Relaxed structures from a DFT study of an adlayer of CH3O on Co(0001)

They can include metastable forms and reference structures, such as a clean host or a free molecule. Learned potentials proposed many of the starting structures, and made any amorphous part.

A slab (C9Co64H27O9, net moment 108.3 μB), relaxed in rev-vdW-DF2 with the first 32 atoms held:
109
Lattice="9.913 0 0 -4.9565 8.5849 0 0 0 22.5" pbc="T T F"
Co 0 1.431 6
Co 2.478 1.431 6
Co 4.957 1.431 6
Co 7.435 1.431 6
Co -1.239 3.577 6
Co 1.239 3.577 6
Co 3.717 3.577 6
Co 6.196 3.577 6
Co -2.478 5.723 6
Co 0 5.723 6
Co 2.478 5.723 6
Co 4.957 5.723 6
Co -3.717 7.87 6
Co -1.239 7.87 6
Co 1.239 7.87 6
Co 3.717 7.87 6
Co 1.239 0.715 8.001
Co 3.717 0.715 8.001
Co 6.196 0.715 8.001
Co 8.674 0.715 8.001
Co 0 2.862 8.001
Co 2.478 2.862 8.001
Co 4.957 2.862 8.001
Co 7.435 2.862 8.001
Co -1.239 5.008 8.001
Co 1.239 5.008 8.001
Co 3.717 5.008 8.001
Co 6.196 5.008 8.001
Co -2.478 7.154 8.001
Co 0 7.154 8.001
Co 2.478 7.154 8.001
Co 4.957 7.154 8.001
Co 2.475 1.429 10.003
Co 4.95 1.431 9.96
Co 7.44 1.443 10
Co 1.208 3.585 10.047
Co 3.715 3.58 9.964
Co 6.209 3.58 10.008
Co 4.969 5.712 10.031
Co -3.719 7.87 10.042
Co -1.248 7.869 10.019
Co 1.238 7.872 10.008
Co 0.001 1.445 10.067
Co -1.217 3.598 10.104
Co -2.473 5.722 10.084
Co -0.022 5.712 10.065
Co 2.454 5.732 10.057
Co 3.701 7.877 10.052
Co 3.747 0.734 11.931
Co 6.184 0.746 11.907
Co 4.946 2.849 11.879
Co 2.491 2.895 11.869
Co 7.455 2.856 11.94
Co 4.939 7.117 11.932
Co 0.025 7.176 11.918
Co 1.286 0.679 12.025
Co 8.643 0.708 12.02
Co 3.693 5.016 11.959
Co 6.139 4.931 12.073
Co 1.242 5.037 12.075
Co -2.49 7.224 12.069
Co 2.469 7.185 12.127
Co 0.023 2.838 12.241
Co -1.249 5.026 12.281
O 3.801 6.372 13.45
O 7.112 0.126 13.493
O 2.759 0.162 13.507
O 0.016 1.027 13.486
O 1.582 3.518 13.48
O 5.02 3.825 13.533
O -2.716 5.849 13.467
O 0.125 5.999 13.507
O -1.422 3.392 13.578
H 4.92 2.075 14.629
H 6.485 2.882 14.64
H -4.407 7.933 14.556
C 0.003 0.288 14.691
C 2.073 3.048 14.725
H 3.163 3.093 14.731
C 5.408 3.056 14.65
C 6.585 0.057 14.805
C 3.883 5.958 14.807
H 0.558 8.442 14.763
C 3.166 0.066 14.857
H 1.764 2.011 14.865
C -1.242 2.991 14.929
C -2.755 5.796 14.88
C 0.494 5.804 14.861
H 8.889 0.054 14.978
H 3.256 5.08 14.979
H 1.579 5.841 14.967
H -1.158 7.769 14.991
H 8.231 2.003 15.093
H 4.905 5.682 15.056
H 3.728 0.956 15.171
H -0.181 2.919 15.178
H 0.138 4.834 15.212
H 6.666 4.878 15.21
H -1.746 5.815 15.299
H -3.306 6.651 15.289
H 6.735 1.001 15.35
H 2.111 7.844 15.383
H 0.461 0.861 15.516
H 0.069 6.582 15.516
H 3.57 6.764 15.488
H -2.651 8.554 15.535
H 5.129 3.565 15.598
H -1.715 3.698 15.625
H 1.694 3.652 15.569

A slab (C9Co64H27O9, net moment 108.2 μB), relaxed in rev-vdW-DF2 with the first 32 atoms held:
109
Lattice="9.913 0 0 -4.9565 8.5849 0 0 0 22.5" pbc="T T F"
Co 0 1.431 6
Co 2.478 1.431 6
Co 4.957 1.431 6
Co 7.435 1.431 6
Co -1.239 3.577 6
Co 1.239 3.577 6
Co 3.717 3.577 6
Co 6.196 3.577 6
Co -2.478 5.723 6
Co 0 5.723 6
Co 2.478 5.723 6
Co 4.957 5.723 6
Co -3.717 7.87 6
Co -1.239 7.87 6
Co 1.239 7.87 6
Co 3.717 7.87 6
Co 1.239 0.715 8.001
Co 3.717 0.715 8.001
Co 6.196 0.715 8.001
Co 8.674 0.715 8.001
Co 0 2.862 8.001
Co 2.478 2.862 8.001
Co 4.957 2.862 8.001
Co 7.435 2.862 8.001
Co -1.239 5.008 8.001
Co 1.239 5.008 8.001
Co 3.717 5.008 8.001
Co 6.196 5.008 8.001
Co -2.478 7.154 8.001
Co 0 7.154 8.001
Co 2.478 7.154 8.001
Co 4.957 7.154 8.001
Co -0.012 1.414 10.008
Co 2.464 1.42 9.973
Co 7.448 1.432 9.993
Co 4.951 1.459 10.013
Co -1.238 3.604 10.01
Co 1.236 3.588 10.007
Co 3.744 3.561 10.021
Co 6.162 3.565 10.026
Co 0.007 5.729 10.027
Co 4.948 5.733 10.037
Co -1.239 7.862 10.023
Co 1.228 7.855 10.022
Co 2.466 5.721 10.071
Co -2.467 5.751 10.062
Co -3.722 7.864 10.056
Co 3.72 7.871 10.1
Co 3.72 0.76 11.9
Co 6.209 0.757 11.885
Co -0.012 2.839 11.904
Co 2.514 2.84 11.887
Co 7.421 2.901 11.904
Co 6.212 4.971 11.926
Co 1.216 0.751 11.957
Co 3.739 4.956 12.005
Co 0.009 7.17 12.036
Co 8.633 0.77 12.099
Co 1.255 4.93 12.074
Co -1.246 4.992 12.054
Co 4.985 7.086 12.111
Co -2.505 7.207 12.103
Co 2.464 7.206 12.071
Co 4.965 2.829 12.433
O 7.455 4.2 13.41
O 0.058 5.715 13.425
O 3.637 6.331 13.406
O -1.137 8.191 13.443
O 7.203 0.155 13.46
O 0.043 1.46 13.453
O 2.343 3.922 13.474
O -3.718 7.405 13.641
O 5.02 2.828 14.259
C 3.521 0.149 14.725
H 0.871 3.228 14.746
C 1.96 3.339 14.702
H -0.956 3.612 14.688
C -2.042 3.764 14.689
H 5.913 5.609 14.652
H 9.389 0.036 14.837
H 2.435 0.225 14.829
C 6.839 0.307 14.823
C -0.064 1.027 14.804
H 3.97 1.143 14.799
H 2.413 2.35 14.807
C 0.09 5.952 14.822
C 3.478 6.067 14.79
C -3.557 6.605 14.786
H 5.758 0.404 14.909
H 7.37 2.824 14.921
H 2.418 5.964 15.024
H -2.493 6.472 15.004
H 0.645 6.87 15.029
H 3.987 5.136 15.051
H 7.297 1.205 15.247
H -0.925 6.073 15.21
H 0.923 0.966 15.279
H -0.672 1.731 15.389
H 0.552 5.116 15.358
H 3.897 6.885 15.392
H 2.232 8.041 15.422
H -2.303 4.494 15.471
H -1.053 8.092 15.535
C 5.054 3.027 15.633
H 2.285 3.965 15.55
H -4.012 7.097 15.668
H 5.457 4.021 15.909
H 5.692 2.277 16.145
H 4.051 2.946 16.093

A slab (C9Co64H27O9, net moment 108.5 μB), relaxed in rev-vdW-DF2 with the first 32 atoms held:
109
Lattice="9.913 0 0 -4.9565 8.5849 0 0 0 22.5" pbc="T T F"
Co 0 1.431 6
Co 2.478 1.431 6
Co 4.957 1.431 6
Co 7.435 1.431 6
Co -1.239 3.577 6
Co 1.239 3.577 6
Co 3.717 3.577 6
Co 6.196 3.577 6
Co -2.478 5.723 6
Co 0 5.723 6
Co 2.478 5.723 6
Co 4.957 5.723 6
Co -3.717 7.87 6
Co -1.239 7.87 6
Co 1.239 7.87 6
Co 3.717 7.87 6
Co 1.239 0.715 8.001
Co 3.717 0.715 8.001
Co 6.196 0.715 8.001
Co 8.674 0.715 8.001
Co 0 2.862 8.001
Co 2.478 2.862 8.001
Co 4.957 2.862 8.001
Co 7.435 2.862 8.001
Co -1.239 5.008 8.001
Co 1.239 5.008 8.001
Co 3.717 5.008 8.001
Co 6.196 5.008 8.001
Co -2.478 7.154 8.001
Co 0 7.154 8.001
Co 2.478 7.154 8.001
Co 4.957 7.154 8.001
Co 0.025 1.446 10.003
Co 2.479 1.416 10.048
Co 4.938 1.432 10.049
Co 7.421 1.451 9.975
Co 3.696 3.571 10.038
Co 6.194 3.61 10.037
Co -2.483 5.708 10.032
Co 4.963 5.707 10.031
Co -3.722 7.881 9.988
Co -1.226 7.889 10.022
Co 1.249 7.879 10.001
Co 3.712 7.863 9.96
Co -1.232 3.581 10.053
Co 1.234 3.573 10.117
Co 0.003 5.709 10.077
Co 2.472 5.709 10.062
Co 8.638 0.713 11.838
Co 4.982 2.882 11.931
Co 7.389 2.866 11.945
Co -2.465 7.174 11.866
Co 0.046 7.178 11.93
Co 2.48 7.188 11.944
Co 4.917 7.155 11.879
Co 1.192 0.636 12.044
Co 6.228 0.739 11.961
Co 3.692 4.978 12.037
Co 2.501 2.841 12.051
Co -0.088 2.868 12.083
Co -1.229 5.031 12.079
Co 3.795 0.675 12.171
Co 1.25 5.005 12.312
Co 6.183 5.044 12.265
O -0.283 1.244 13.42
O 2.411 1.282 13.456
O 6.309 3.426 13.532
O -2.264 6.121 13.473
O 4.863 6.084 13.488
O 1.435 6.639 13.519
O 5.212 0.569 13.613
O 2.734 4.109 13.561
O -0.134 4.187 13.562
H 3.619 8.381 14.435
C 8.842 0.853 14.529
H 7.912 1.43 14.531
H -0.594 6.71 14.517
H 4.083 2.95 14.574
C -1.681 6.749 14.604
H -1.978 7.798 14.647
C 3.446 3.823 14.748
H -4.188 7.502 14.715
C 2.056 1.279 14.832
C 5.183 6.555 14.788
C 6.658 3.611 14.895
C 1.757 6.594 14.897
C 5.307 0.733 15.001
H 1.412 2.133 15.047
C -0.068 4.01 14.966
H -2.568 4.454 14.991
H 4.082 4.663 15.026
H 1.495 0.373 15.088
H 2.429 5.762 15.11
H 2.24 7.524 15.214
H 6.351 0.667 15.339
H 4.927 1.707 15.342
H 7.146 2.722 15.312
H -0.515 3.054 15.259
H 0.977 4.035 15.294
H 5.815 5.84 15.325
H 4.272 6.721 15.382
H -0.533 1.006 15.486
H 2.946 1.321 15.47
H 5.767 3.804 15.51
H -0.6 4.81 15.495
H -2.002 6.26 15.544
H 0.858 6.469 15.521
H -0.216 8.536 15.538
H 2.768 3.614 15.591

A slab (C10Co64H30O10, net moment 109.2 μB), relaxed in rev-vdW-DF2 with the first 32 atoms held:
114
Lattice="9.913 0 0 -4.9565 8.5849 0 0 0 22.5" pbc="T T F"
Co 0 1.431 6
Co 2.478 1.431 6
Co 4.957 1.431 6
Co 7.435 1.431 6
Co -1.239 3.577 6
Co 1.239 3.577 6
Co 3.717 3.577 6
Co 6.196 3.577 6
Co -2.478 5.723 6
Co 0 5.723 6
Co 2.478 5.723 6
Co 4.957 5.723 6
Co -3.717 7.87 6
Co -1.239 7.87 6
Co 1.239 7.87 6
Co 3.717 7.87 6
Co 1.239 0.715 8.001
Co 3.717 0.715 8.001
Co 6.196 0.715 8.001
Co 8.674 0.715 8.001
Co 0 2.862 8.001
Co 2.478 2.862 8.001
Co 4.957 2.862 8.001
Co 7.435 2.862 8.001
Co -1.239 5.008 8.001
Co 1.239 5.008 8.001
Co 3.717 5.008 8.001
Co 6.196 5.008 8.001
Co -2.478 7.154 8.001
Co 0 7.154 8.001
Co 2.478 7.154 8.001
Co 4.957 7.154 8.001
Co 0.004 1.411 9.968
Co 2.476 1.422 10.03
Co 4.95 1.429 9.997
Co -1.285 3.574 10.002
Co 1.23 3.581 9.977
Co 3.728 3.587 10.044
Co -2.493 5.741 9.997
Co -0.005 5.731 9.993
Co 2.47 5.71 9.991
Co 1.223 7.882 10.004
Co 3.745 7.863 10.031
Co 7.435 1.467 10.074
Co 6.22 3.575 10.069
Co 4.939 5.75 10.102
Co -3.751 7.847 10.115
Co -1.249 7.868 10.057
Co -0.051 2.884 11.844
Co 2.441 2.88 11.909
Co -1.221 4.965 11.915
Co 1.214 4.972 11.938
Co 2.527 7.116 11.88
Co 1.264 0.708 12.038
Co 3.686 0.718 12.025
Co 6.247 0.72 12.004
Co 8.67 0.687 11.998
Co 5.01 2.886 11.999
Co 6.184 4.999 12.03
Co 0.027 7.109 11.969
Co 3.633 5.019 12.125
Co -2.493 7.197 12.074
Co 7.519 2.865 12.571
Co 4.906 7.117 12.582
O 4.982 1.445 13.313
O 0.02 1.595 13.281
O -2.338 5.661 13.343
O 2.504 8.432 13.301
O 4.94 4.287 13.385
O 2.491 0.081 13.49
O 2.244 4.115 13.477
O 0.038 7.303 13.805
H 1.742 6.268 14.258
H 0.246 5.336 14.384
O 4.899 7.172 14.448
C 0.383 2.1 14.549
O 7.636 2.727 14.456
C 0.686 6.338 14.547
H 1.461 2.198 14.558
C 4.884 1.442 14.721
H -0.073 3.083 14.683
C -2.11 5.701 14.747
C 2.611 8.521 14.706
C 5.245 4.323 14.77
C 2.445 0.012 14.909
H 8.457 0.508 14.944
H 6.271 4.009 14.86
C 2.373 4.201 14.892
H 3.952 1.93 15.013
H -1.388 6.477 14.951
H 4.876 0.407 15.066
H 6.694 0.42 15.12
H 5.728 1.985 15.138
H -1.714 4.739 15.063
H 5.106 5.335 15.103
H 2.683 7.525 15.129
H 2.983 5.066 15.172
H -3.398 8.043 15.176
H 2.846 3.297 15.289
H -3.032 5.929 15.274
H -1.622 8.099 15.291
H 2.398 1 15.371
H 0.071 1.425 15.358
H 4.611 3.663 15.351
H 1.397 4.29 15.388
H 0.633 6.564 15.641
C 7.748 2.741 15.849
C 4.782 7.179 15.845
H -1.252 3.257 16.207
H 3.917 6.59 16.21
H 7.782 1.724 16.283
H 6.899 3.257 16.346
H 4.66 8.2 16.256
H 5.673 6.753 16.351

A slab (C10Co64H30O10, net moment 109.4 μB), relaxed in rev-vdW-DF2 with the first 32 atoms held:
114
Lattice="9.913 0 0 -4.9565 8.5849 0 0 0 22.5" pbc="T T F"
Co 0 1.431 6
Co 2.478 1.431 6
Co 4.957 1.431 6
Co 7.435 1.431 6
Co -1.239 3.577 6
Co 1.239 3.577 6
Co 3.717 3.577 6
Co 6.196 3.577 6
Co -2.478 5.723 6
Co 0 5.723 6
Co 2.478 5.723 6
Co 4.957 5.723 6
Co -3.717 7.87 6
Co -1.239 7.87 6
Co 1.239 7.87 6
Co 3.717 7.87 6
Co 1.239 0.715 8.001
Co 3.717 0.715 8.001
Co 6.196 0.715 8.001
Co 8.674 0.715 8.001
Co 0 2.862 8.001
Co 2.478 2.862 8.001
Co 4.957 2.862 8.001
Co 7.435 2.862 8.001
Co -1.239 5.008 8.001
Co 1.239 5.008 8.001
Co 3.717 5.008 8.001
Co 6.196 5.008 8.001
Co -2.478 7.154 8.001
Co 0 7.154 8.001
Co 2.478 7.154 8.001
Co 4.957 7.154 8.001
Co 2.477 5.716 9.939
Co 0.007 1.424 9.991
Co 4.949 1.423 10.006
Co -1.264 3.553 10.035
Co 1.237 3.569 10
Co 3.721 3.559 10.007
Co -2.48 5.734 9.991
Co -0.009 5.752 10.015
Co 4.963 5.75 10.009
Co 1.209 7.862 10.036
Co 3.747 7.856 10.027
Co 2.479 1.436 10.076
Co 7.434 1.453 10.059
Co 6.215 3.547 10.051
Co -3.74 7.849 10.1
Co -1.225 7.854 10.102
Co -1.238 5.001 11.902
Co 6.189 5.005 11.917
Co 1.226 5.078 11.874
Co 3.731 5.072 11.864
Co 2.484 7.09 11.892
Co 1.262 0.682 12.031
Co 3.683 0.68 12.04
Co 6.225 0.695 11.992
Co 8.66 0.677 11.974
Co -0.031 2.905 11.962
Co 2.46 2.921 12.047
Co 4.987 2.907 12.002
Co -2.487 7.186 12.082
Co 7.427 2.875 12.467
Co 4.901 7.028 12.544
Co 0.045 7.076 12.456
O -0.037 1.447 13.288
O 4.974 1.435 13.307
O 3.722 3.847 13.349
O -2.469 5.593 13.301
O 2.5 8.414 13.274
O 1.076 3.855 13.354
O 2.463 0.038 13.512
O 7.429 2.657 14.339
O 0.096 7.101 14.314
H -0.003 5.187 14.428
O 4.875 6.903 14.395
H -0.568 3.517 14.548
C 0.314 4.155 14.521
H 2.866 5.258 14.594
C 0.222 1.377 14.674
C 4.722 1.715 14.668
C 3.431 4.319 14.656
C -2.68 5.358 14.684
C 2.478 8.322 14.682
H 3.667 1.951 14.781
H 6.301 4.802 14.808
H 0.335 0.331 14.928
H 1.142 1.928 14.896
C -2.41 8.437 14.919
H 5.312 2.574 14.97
H 2.436 7.271 14.957
H 8.328 0.186 15.1
H 6.558 0.256 15.056
H -1.851 4.787 15.087
H -1.481 7.926 15.128
H -0.598 1.808 15.24
H 2.837 3.58 15.214
H 4.369 4.491 15.196
H -2.743 6.298 15.216
H 4.956 0.85 15.294
H -3.26 7.848 15.251
H 0.915 4.017 15.434
H 2.522 0.798 15.47
C 7.385 2.712 15.73
C 0.224 6.846 15.684
C 4.723 6.784 15.774
H 1.12 6.247 15.931
H 6.564 3.345 16.126
H -0.644 6.295 16.096
H 3.726 6.415 16.076
H 7.248 1.713 16.183
H -1.601 3.134 16.177
H 5.46 6.09 16.224
H 0.307 7.785 16.269
H 4.85 7.755 16.3

A slab (C10Co64H30O10, net moment 109.2 μB), relaxed in rev-vdW-DF2 with the first 32 atoms held:
114
Lattice="9.913 0 0 -4.9565 8.5849 0 0 0 22.5" pbc="T T F"
Co 0 1.431 6
Co 2.478 1.431 6
Co 4.957 1.431 6
Co 7.435 1.431 6
Co -1.239 3.577 6
Co 1.239 3.577 6
Co 3.717 3.577 6
Co 6.196 3.577 6
Co -2.478 5.723 6
Co 0 5.723 6
Co 2.478 5.723 6
Co 4.957 5.723 6
Co -3.717 7.87 6
Co -1.239 7.87 6
Co 1.239 7.87 6
Co 3.717 7.87 6
Co 1.239 0.715 8.001
Co 3.717 0.715 8.001
Co 6.196 0.715 8.001
Co 8.674 0.715 8.001
Co 0 2.862 8.001
Co 2.478 2.862 8.001
Co 4.957 2.862 8.001
Co 7.435 2.862 8.001
Co -1.239 5.008 8.001
Co 1.239 5.008 8.001
Co 3.717 5.008 8.001
Co 6.196 5.008 8.001
Co -2.478 7.154 8.001
Co 0 7.154 8.001
Co 2.478 7.154 8.001
Co 4.957 7.154 8.001
Co 0.003 1.411 9.968
Co 2.475 1.423 10.03
Co 4.95 1.43 9.997
Co -1.285 3.575 10.001
Co 1.229 3.582 9.977
Co 3.728 3.588 10.045
Co -2.493 5.741 9.997
Co -0.005 5.733 9.992
Co 2.471 5.711 9.992
Co 1.223 7.882 10.004
Co 3.745 7.864 10.031
Co 7.435 1.468 10.074
Co 6.22 3.575 10.069
Co 4.938 5.751 10.101
Co -3.752 7.849 10.115
Co -1.248 7.869 10.057
Co -0.051 2.883 11.842
Co 2.441 2.883 11.909
Co -1.218 4.965 11.913
Co 1.215 4.974 11.938
Co 2.528 7.118 11.881
Co 1.264 0.712 12.041
Co 3.684 0.719 12.025
Co 6.247 0.72 12.002
Co 8.67 0.69 11.999
Co 5.01 2.888 12
Co 6.178 5.001 12.028
Co 0.028 7.11 11.972
Co 3.637 5.02 12.128
Co -2.495 7.199 12.07
Co 7.517 2.868 12.567
Co 4.905 7.121 12.587
O 4.982 1.444 13.309
O 0.018 1.6 13.285
O -2.341 5.662 13.332
O 2.503 8.434 13.302
O 4.941 4.286 13.394
O 2.49 0.081 13.492
O 2.245 4.125 13.476
O 0.036 7.306 13.807
H 1.731 6.265 14.271
H 0.23 5.341 14.402
C 0.369 2.129 14.547
O 7.63 2.741 14.452
O 4.902 7.179 14.455
H 1.446 2.232 14.562
C 0.676 6.341 14.558
C 4.892 1.445 14.718
H -0.09 3.114 14.66
C -2.135 5.743 14.737
C 2.612 8.52 14.707
C 5.248 4.331 14.778
C 2.425 0.063 14.912
H 8.454 0.512 14.945
H 6.281 4.042 14.869
C 2.38 4.21 14.89
H -1.399 6.512 14.922
H 3.974 1.954 15.013
H 4.862 0.41 15.064
H 6.691 0.409 15.125
H 5.748 1.973 15.127
H -1.765 4.786 15.095
H 5.086 5.341 15.111
H 2.692 7.523 15.126
H 2.99 5.076 15.167
H -3.062 6.012 15.232
H -3.457 8.165 15.188
H 2.436 1.068 15.337
H 2.858 3.307 15.284
H -1.68 8.111 15.329
H 0.054 1.468 15.366
H 4.631 3.658 15.363
H 1.407 4.298 15.39
H 0.622 6.576 15.649
C 7.747 2.753 15.844
C 4.784 7.187 15.851
H -1.262 3.287 16.2
H 3.926 6.587 16.217
H 7.803 1.737 16.276
H 6.889 3.251 16.345
H 4.647 8.206 16.261
H 5.68 6.773 16.359

A slab (C10Co64H30O10, net moment 109.5 μB), relaxed in rev-vdW-DF2 with the first 32 atoms held:
114
Lattice="9.913 0 0 -4.9565 8.5849 0 0 0 22.5" pbc="T T F"
Co 0 1.431 6
Co 2.478 1.431 6
Co 4.957 1.431 6
Co 7.435 1.431 6
Co -1.239 3.577 6
Co 1.239 3.577 6
Co 3.717 3.577 6
Co 6.196 3.577 6
Co -2.478 5.723 6
Co 0 5.723 6
Co 2.478 5.723 6
Co 4.957 5.723 6
Co -3.717 7.87 6
Co -1.239 7.87 6
Co 1.239 7.87 6
Co 3.717 7.87 6
Co 1.239 0.715 8.001
Co 3.717 0.715 8.001
Co 6.196 0.715 8.001
Co 8.674 0.715 8.001
Co 0 2.862 8.001
Co 2.478 2.862 8.001
Co 4.957 2.862 8.001
Co 7.435 2.862 8.001
Co -1.239 5.008 8.001
Co 1.239 5.008 8.001
Co 3.717 5.008 8.001
Co 6.196 5.008 8.001
Co -2.478 7.154 8.001
Co 0 7.154 8.001
Co 2.478 7.154 8.001
Co 4.957 7.154 8.001
Co 2.477 5.717 9.945
Co 0.002 1.425 9.998
Co 4.954 1.423 9.996
Co -1.267 3.553 10.043
Co 1.233 3.563 10.008
Co 3.717 3.563 10.009
Co 6.216 3.554 10.042
Co -2.48 5.737 9.989
Co -0.009 5.753 10.009
Co 4.961 5.753 10.012
Co 1.21 7.856 10.037
Co 3.745 7.858 10.033
Co 2.476 1.444 10.073
Co 7.432 1.454 10.059
Co -3.739 7.854 10.093
Co -1.22 7.854 10.089
Co -1.228 5.017 11.907
Co 6.185 5.012 11.912
Co 1.223 5.083 11.872
Co 3.738 5.077 11.876
Co 2.486 7.088 11.91
Co 1.269 0.687 12.022
Co 3.692 0.686 12.016
Co 6.234 0.673 11.985
Co 8.642 0.675 11.982
Co -0.047 2.917 11.985
Co 4.999 2.909 11.982
Co 2.475 2.937 12.067
Co -2.471 7.206 12.067
Co 7.435 2.893 12.465
Co 4.918 7.06 12.54
Co 0.054 7.053 12.553
O -0.033 1.432 13.271
O 4.994 1.42 13.271
O 1.137 3.836 13.349
O -2.477 5.63 13.271
O 2.485 8.406 13.309
O 3.831 3.815 13.354
O 2.485 0.077 13.495
O 7.437 2.752 14.325
O 0.066 7.003 14.411
O 4.946 7.06 14.397
C 0.227 1.612 14.645
C 4.758 1.606 14.647
C 4.036 4.376 14.639
C 1.144 4.336 14.675
H 1.607 5.321 14.675
H 3.525 5.333 14.684
C -2.379 5.446 14.669
C 2.498 8.34 14.719
H 1.249 1.969 14.755
H 3.739 1.967 14.775
H 5.106 4.544 14.786
H -1.48 4.875 14.884
C -2.454 8.51 14.907
H -0.46 2.349 15.044
H 5.456 2.342 15.027
H 0.118 4.431 15.043
H 6.669 4.891 15.02
H 2.506 7.293 15.022
H 6.569 0.244 15.117
H 8.341 0.252 15.101
H 0.128 0.662 15.167
H 4.87 0.66 15.175
H -2.335 6.401 15.173
H -3.327 7.938 15.193
H -1.54 7.997 15.177
H 2.477 0.882 15.437
H 1.689 3.667 15.355
H 3.666 3.721 15.442
C 7.446 2.798 15.718
C 0.181 6.861 15.792
C 4.852 6.884 15.777
H 6.552 3.299 16.145
H -1.6 3.354 16.133
H 1.144 6.424 16.116
H 3.889 6.447 16.107
H 7.48 1.789 16.169
H -0.61 6.218 16.224
H 5.646 6.226 16.18
H 0.113 7.834 16.325
H 4.934 7.844 16.329
